Relaxed surfaces of Bi3In3Li2 (R3m)

Miller indices refer to the conventional cell with roughly a = 4.7 Å, c = 38.5 Å. A slab's termination, or an adsorbate's site, needn't be the most stable one. Unless it was free, the lattice is the bulk crystal's, which may come from another functional.

A (0001) slab (3 Bi, 3 In and 2 Li atoms), relaxed in r2SCAN with the first 2 atoms held:
8
Lattice="4.7198 0 0 -2.3599 4.0875 0 0 0 25.8688" pbc="T T F"
In 2.36 1.362 12.375
Bi 0 0 13.394
Li 0 0 7.551
Bi 0 2.725 8.178
In 2.36 1.362 9.558
In 0 0 16.268
Bi 0 2.725 17.614
Li 2.36 1.362 18.305

A (11-20) slab (15 Bi, 15 In and 10 Li atoms), relaxed in r2SCAN:
40
Lattice="8.175 0 0 2.725 13.2638 0 0 0 23.8996" pbc="T T F"
Bi 5.712 4.996 6.824
Bi 8.064 0.01 7.049
Bi 8.171 9.254 7.069
Li 2.609 10.395 7.387
Li 8.204 12.158 7.434
In 2.23 1.524 7.695
In 3.107 4.226 7.723
In 5.866 7.677 7.82
Li 6.877 10.391 9.449
Li 3.982 12.232 9.44
In 6.847 1.191 9.507
In 6.739 4.028 9.468
In 9.465 8.218 9.499
Bi 4.019 0.06 9.586
Bi 1.256 5.299 9.646
Bi 4.129 9.255 9.572
In 2.617 1.346 11.95
In 2.713 4.187 11.95
Bi 5.509 5.077 11.95
In 5.465 7.985 11.95
Bi 8.13 9.334 11.95
Li 2.738 10.281 11.95
Li 8.053 12.282 11.95
Bi 10.853 13.213 11.95
Bi 4.019 0.06 14.313
Bi 1.256 5.299 14.253
Bi 4.129 9.255 14.328
In 6.847 1.191 14.392
In 6.739 4.028 14.432
In 9.465 8.218 14.401
Li 6.877 10.391 14.451
Li 3.982 12.232 14.46
In 5.866 7.677 16.079
In 2.23 1.524 16.204
In 3.107 4.226 16.177
Li 2.609 10.395 16.513
Li 8.204 12.158 16.465
Bi 8.171 9.254 16.831
Bi 8.064 0.01 16.851
Bi 5.712 4.996 17.075

A (10-14) slab (9 Bi, 9 In and 6 Li atoms), relaxed in r2SCAN with the first 8 atoms held:
24
Lattice="4.7198 0 0 0 14.3398 0 0 0 23.9868" pbc="T T F"
Li 2.36 12.868 11.011
In 0 8.453 11.352
In 2.36 4.323 11.576
Bi 0 14.336 11.881
Bi 2.36 10.126 12.138
Bi 0 5.783 12.449
In 2.36 1.714 12.648
Li 0 11.67 12.976
Li 0 11.301 7.295
Bi 2.36 12.708 7.851
In 2.36 6.941 8.234
Bi 0 8.589 8.232
In 0 2.461 8.323
Bi 2.36 4.119 8.59
In 0 14.053 8.941
Li 2.36 10.249 9.333
Li 0 14.33 14.788
In 2.36 9.983 15.161
In 0 6.338 15.367
Bi 2.36 1.572 15.644
In 0 3.436 15.691
Bi 0 11.648 15.877
Li 2.36 13.029 16.493
Bi 2.36 7.465 16.617

A (10-17) slab (12 Bi, 12 In and 8 Li atoms), relaxed in r2SCAN with the first 12 atoms held:
32
Lattice="4.7198 0 0 -2.3599 16.3368 0 0 0 27.3964" pbc="T T F"
Li 0 5.159 11.34
Bi 2.36 6.788 11.847
In 0 8.637 12.195
In 2.36 0.943 12.693
Bi 0 2.752 13.071
Li 2.36 4.448 13.529
In 2.36 13.314 13.867
Bi 0 14.936 14.379
Li 2.36 7.545 14.659
Bi 0 9.175 15.165
In 2.36 11.023 15.514
In 0 3.329 16.012
Bi 0 10.329 7.467
In 2.36 8.678 7.91
Li 2.36 2.884 8.113
Bi 0 4.332 8.434
In 2.36 6.046 8.904
Bi 2.36 0.371 9.686
In 2.36 15.012 10.01
Li 0 2.172 10.26
In 0 10.779 10.342
Bi 2.36 12.376 11.086
Bi 2.36 5.187 16.307
Li 0 6.932 16.937
In 0 16.225 17.052
Li 0 10 17.936
Bi 0 1.284 18.05
In 0 13.534 18.113
Bi 2.36 11.735 18.474
In 2.36 6.325 18.94
Bi 0 7.623 19.996
Li 2.36 9.383 20.008
